Relaxed crystal structures

ScGaNb2O8 (P2), relaxed in r2SCAN:
{"group": "P2", "cell": {"a": 4.719, "b": 5.642, "c": 5.015, "beta": 90}, "sites": [["Sc", "1c", 0.5, 0.675, 0], ["Ga", "1d", 0.5, 0.3245, 0.5], ["Nb", "1a", 0, 0.187, 0], ["Nb", "1b", 0, 0.8168, 0.5], ["O", "2e", 0.27, 0.3786, 0.1741], ["O", "2e", 0.265, 0.6076, 0.6558], ["O", "2e", 0.2116, 0.8935, 0.1785], ["O", "2e", 0.2332, 0.1136, 0.6775]]}

Li6ScGaN4 (I213), relaxed in r2SCAN:
{"group": "I2_13", "cell": {"a": 9.773}, "sites": [["Sc", "8a", 0.1202, 0.1202, 0.1202], ["Ga", "8a", 0.8819, 0.8819, 0.8819], ["Li", "24c", 0.1529, 0.3896, 0.1122], ["Li", "24c", 0.8532, 0.6237, 0.882], ["N", "8a", 0.9974, 0.9974, 0.9974], ["N", "12b", 0.2401, 0, 0.25], ["N", "12b", 0.7748, 0, 0.75]]}

ScGaNb2O8 (Cm), relaxed in r2SCAN:
{"group": "Cm", "cell": {"a": 12.649, "b": 3.851, "c": 6.753, "beta": 107.34}, "sites": [["Sc", "2a", 0.196, 0, 0.305], ["Ga", "2a", 0.8014, 0, 0.6912], ["Nb", "2a", 0.0982, 0, 0.7163], ["Nb", "2a", 0.8927, 0, 0.2639], ["O", "2a", 0.1295, 0, 0.9933], ["O", "2a", 0.8579, 0, 0.9842], ["O", "2a", 0.2566, 0, 0.6501], ["O", "2a", 0.7475, 0, 0.3558], ["O", "2a", 0.0479, 0, 0.363], ["O", "2a", 0.9414, 0, 0.6314], ["O", "2a", 0.3653, 0, 0.2868], ["O", "2a", 0.6341, 0, 0.6903]]}

ScGaTi2Ta2O12 (Cmm2), relaxed in r2SCAN:
{"group": "Cmm2", "cell": {"a": 6.615, "b": 6.581, "c": 9.103}, "sites": [["Sc", "2a", 0, 0, 0.001], ["Ti", "2a", 0, 0, 0.3359], ["Ta", "2a", 0, 0, 0.6633], ["Ta", "2b", 0, 0.5, 0.1714], ["Ga", "2b", 0, 0.5, 0.5015], ["Ti", "2b", 0, 0.5, 0.8302], ["O", "4d", 0.3132, 0, -0.0009], ["O", "4d", 0.3007, 0, 0.3334], ["O", "4d", 0.3038, 0, 0.6666], ["O", "4e", 0, 0.1989, 0.1783], ["O", "4e", 0, 0.1956, 0.4981], ["O", "4e", 0, 0.2023, 0.8225]]}

ScGaTi4Nb2O16 (P2), relaxed in r2SCAN:
{"group": "P2", "cell": {"a": 9.252, "b": 5.585, "c": 4.966, "beta": 90.05}, "sites": [["Sc", "1a", 0, 0.6776, 0], ["Ti", "1b", 0, 0.3285, 0.5], ["Ga", "1c", 0.5, 0.6738, 0], ["Ti", "1d", 0.5, 0.3377, 0.5], ["Nb", "2e", 0.2536, 0.1671, -0.001], ["Ti", "2e", 0.2544, 0.8106, 0.4979], ["O", "2e", 0.3864, 0.3862, 0.1708], ["O", "2e", 0.3876, 0.6188, 0.6694], ["O", "2e", 0.3632, 0.8868, 0.1699], ["O", "2e", 0.3693, 0.1252, 0.6645], ["O", "2e", 0.1141, 0.3724, 0.8261], ["O", "2e", 0.12, 0.605, 0.3489], ["O", "2e", 0.1477, 0.8891, 0.8143], ["O", "2e", 0.1322, 0.1135, 0.3226]]}

ScGaTi2Sn2Nb2O16 (P2), relaxed in r2SCAN:
{"group": "P2", "cell": {"a": 9.381, "b": 5.636, "c": 5.038, "beta": 89.4}, "sites": [["Sc", "1a", 0, 0.6827, 0], ["Ti", "1b", 0, 0.3484, 0.5], ["Ga", "1c", 0.5, 0.6803, 0], ["Ti", "1d", 0.5, 0.3453, 0.5], ["Nb", "2e", 0.2513, 0.1839, -0.0004], ["Sn", "2e", 0.2573, 0.8252, 0.4978], ["O", "2e", 0.384, 0.3836, 0.1794], ["O", "2e", 0.393, 0.602, 0.6823], ["O", "2e", 0.3664, 0.8916, 0.1593], ["O", "2e", 0.3693, 0.1219, 0.671], ["O", "2e", 0.115, 0.3758, 0.821], ["O", "2e", 0.1154, 0.592, 0.3388], ["O", "2e", 0.1445, 0.8954, 0.8292], ["O", "2e", 0.1345, 0.1103, 0.3178]]}

ScGaTi2NbSbO12 (Cm), relaxed in r2SCAN:
{"group": "Cm", "cell": {"a": 6.626, "b": 6.545, "c": 9.165, "beta": 90.07}, "sites": [["Sc", "2a", 0.0077, 0, 0.0003], ["Ti", "2a", 0.0267, 0, 0.3336], ["Sb", "2a", -0.0083, 0, 0.6622], ["Nb", "2a", 0.5295, 0, 0.1706], ["Ga", "2a", 0.5018, 0, 0.5026], ["Ti", "2a", 0.4829, 0, 0.8292], ["O", "2a", 0.3173, 0, 0.9968], ["O", "2a", 0.6905, 0, 0.999], ["O", "2a", 0.3049, 0, 0.3335], ["O", "2a", 0.698, 0, 0.3352], ["O", "2a", 0.3002, 0, 0.6666], ["O", "2a", 0.6924, 0, 0.6665], ["O", "4b", 0.0006, 0.1983, 0.1786], ["O", "4b", 0, 0.1957, 0.4974], ["O", "4b", -0.0016, 0.2011, 0.8232]]}

ScGaTi2TaSbO12 (Cm), relaxed in r2SCAN:
{"group": "Cm", "cell": {"a": 6.603, "b": 6.56, "c": 9.149, "beta": 89.98}, "sites": [["Sc", "2a", 0.0022, 0, 0.0002], ["Ti", "2a", 0.0115, 0, 0.3333], ["Sb", "2a", -0.0036, 0, 0.6624], ["Ta", "2a", 0.5115, 0, 0.1711], ["Ga", "2a", 0.5021, 0, 0.5015], ["Ti", "2a", 0.4917, 0, 0.83], ["O", "2a", 0.3148, 0, 0.9985], ["O", "2a", 0.6879, 0, 0.9994], ["O", "2a", 0.3021, 0, 0.332], ["O", "2a", 0.699, 0, 0.3331], ["O", "2a", 0.3027, 0, 0.6666], ["O", "2a", 0.6943, 0, 0.6667], ["O", "4b", -0.0001, 0.1984, 0.1783], ["O", "4b", 0, 0.1958, 0.4974], ["O", "4b", -0.0008, 0.2015, 0.8233]]}

Sc4Ga4Ti8TaNb3Sb4O48 (Cm), relaxed in r2SCAN:
{"group": "Cm", "cell": {"a": 13.241, "b": 13.097, "c": 9.161, "beta": 90.04}, "sites": [["Sc", "2a", 0.0026, 0, 0.0003], ["Sc", "2a", 0.5022, 0, 0.0004], ["Sc", "4b", 0.2541, 0.2501, 0.0003], ["Ti", "2a", 0.0109, 0, 0.3334], ["Ti", "2a", 0.5101, 0, 0.3336], ["Ti", "4b", 0.2634, 0.25, 0.3336], ["Sb", "2a", 0.9964, 0, 0.6623], ["Sb", "2a", 0.4969, 0, 0.6625], ["Sb", "4b", 0.246, 0.25, 0.6622], ["Ta", "2a", 0.26, 0, 0.1703], ["Nb", "2a", 0.762, 0, 0.1715], ["Nb", "4b", 0.5149, 0.2498, 0.1705], ["Ga", "2a", 0.2521, 0, 0.5016], ["Ga", "2a", 0.7505, 0, 0.5025], ["Ga", "4b", 0.501, 0.25, 0.5025], ["Ti", "2a", 0.2432, 0, 0.8288], ["Ti", "2a", 0.7422, 0, 0.8302], ["Ti", "4b", 0.4917, 0.25, 0.8292], ["O", "2a", 0.1581, 0, 0.9985], ["O", "2a", 0.658, 0, 0.997], ["O", "4b", 0.4089, 0.2501, 0.9969], ["O", "2a", 0.3448, 0, 0.9995], ["O", "2a", 0.8444, 0, 0.9996], ["O", "4b", 0.5955, 0.2502, 0.9989], ["O", "2a", 0.152, 0, 0.3321], ["O", "2a", 0.6516, 0, 0.333], ["O", "4b", 0.4025, 0.25, 0.3336], ["O", "2a", 0.3497, 0, 0.3337], ["O", "2a", 0.8489, 0, 0.3347], ["O", "4b", 0.5991, 0.2501, 0.3354], ["O", "2a", 0.1507, 0, 0.6667], ["O", "2a", 0.6505, 0, 0.6666], ["O", "4b", 0.4002, 0.2501, 0.6667], ["O", "2a", 0.3466, 0, 0.6671], ["O", "2a", 0.8464, 0, 0.6664], ["O", "4b", 0.5963, 0.2501, 0.6664], ["O", "4b", 0.0001, 0.0992, 0.1787], ["O", "4b", 0.5005, 0.0994, 0.1785], ["O", "4b", 0.2503, 0.3489, 0.1787], ["O", "4b", 0.2502, 0.1509, 0.1784], ["O", "4b", 0.0001, 0.0978, 0.4973], ["O", "4b", 0.4999, 0.0979, 0.4978], ["O", "4b", 0.2501, 0.3478, 0.4973], ["O", "4b", 0.2503, 0.152, 0.4974], ["O", "4b", 0.9993, 0.1005, 0.8234], ["O", "4b", 0.4994, 0.1006, 0.8233], ["O", "4b", 0.2492, 0.3505, 0.8232], ["O", "4b", 0.2493, 0.1494, 0.8233]]}

Sc4Ga4Ti7GeNb4Sb4O48 (Cm), relaxed in r2SCAN:
{"group": "Cm", "cell": {"a": 13.222, "b": 13.065, "c": 9.157, "beta": 89.99}, "sites": [["Sc", "2a", 0.0082, 0, -0.0006], ["Sc", "2a", 0.5031, 0, 0.0001], ["Sc", "4b", 0.2537, 0.2478, 0.0001], ["Ti", "2a", 0.0111, 0, 0.3329], ["Ti", "2a", 0.5135, 0, 0.3336], ["Ti", "4b", 0.263, 0.2514, 0.3336], ["Sb", "2a", 0.9984, 0, 0.6628], ["Sb", "2a", 0.4958, 0, 0.6633], ["Sb", "4b", 0.246, 0.2478, 0.6624], ["Nb", "2a", 0.2646, 0, 0.1709], ["Nb", "2a", 0.7651, 0, 0.167], ["Nb", "4b", 0.5145, 0.25, 0.1705], ["Ga", "2a", 0.2489, 0, 0.5021], ["Ga", "2a", 0.7516, 0, 0.5019], ["Ga", "4b", 0.5009, 0.2499, 0.5026], ["Ge", "2a", 0.2461, 0, 0.8263], ["Ti", "2a", 0.743, 0, 0.8275], ["Ti", "4b", 0.4915, 0.2504, 0.8295], ["O", "2a", 0.1605, 0, 0.989], ["O", "2a", 0.659, 0, 0.9963], ["O", "4b", 0.4086, 0.2498, 0.9973], ["O", "2a", 0.3429, 0, 0.9916], ["O", "2a", 0.8465, 0, 0.9973], ["O", "4b", 0.5953, 0.2497, 0.9988], ["O", "2a", 0.1519, 0, 0.3285], ["O", "2a", 0.6523, 0, 0.3336], ["O", "4b", 0.4026, 0.2507, 0.3337], ["O", "2a", 0.3489, 0, 0.335], ["O", "2a", 0.8492, 0, 0.3343], ["O", "4b", 0.5992, 0.249, 0.3352], ["O", "2a", 0.1525, 0, 0.6677], ["O", "2a", 0.6505, 0, 0.6668], ["O", "4b", 0.4001, 0.2495, 0.6665], ["O", "2a", 0.3437, 0, 0.6696], ["O", "2a", 0.8473, 0, 0.6666], ["O", "4b", 0.5963, 0.2502, 0.6665], ["O", "4b", 0.0005, 0.0993, 0.178], ["O", "4b", 0.4991, 0.0988, 0.1783], ["O", "4b", 0.2504, 0.3492, 0.1773], ["O", "4b", 0.2508, 0.1508, 0.1794], ["O", "4b", 0.0012, 0.0977, 0.4974], ["O", "4b", 0.4988, 0.0976, 0.4985], ["O", "4b", 0.2503, 0.3475, 0.4983], ["O", "4b", 0.2499, 0.1516, 0.4959], ["O", "4b", 0.9992, 0.1009, 0.8231], ["O", "4b", 0.4991, 0.1006, 0.8234], ["O", "4b", 0.2493, 0.3488, 0.8233], ["O", "4b", 0.2499, 0.1457, 0.8241]]}

ScGaTi2NbSbO12 (Cmm2), no spin, relaxed in r2SCAN:
{"group": "Cmm2", "cell": {"a": 6.577, "b": 6.613, "c": 9.117}, "sites": [["Sc", "2a", 0, 0, 0], ["Ga", "2b", 0, 0.5, 0.4999], ["Ti", "2a", 0, 0, 0.3354], ["Ti", "2b", 0, 0.5, 0.8265], ["Nb", "2a", 0, 0, 0.6627], ["Sb", "2b", 0, 0.5, 0.1712], ["O", "4d", 0.1944, 0, 0.4976], ["O", "4d", 0.1981, 0, 0.1777], ["O", "4d", 0.2019, 0, 0.8212], ["O", "4e", 0, 0.3026, 0.3356], ["O", "4e", 0, 0.3048, 0.6665], ["O", "4e", 0, 0.3138, 0.9999]]}
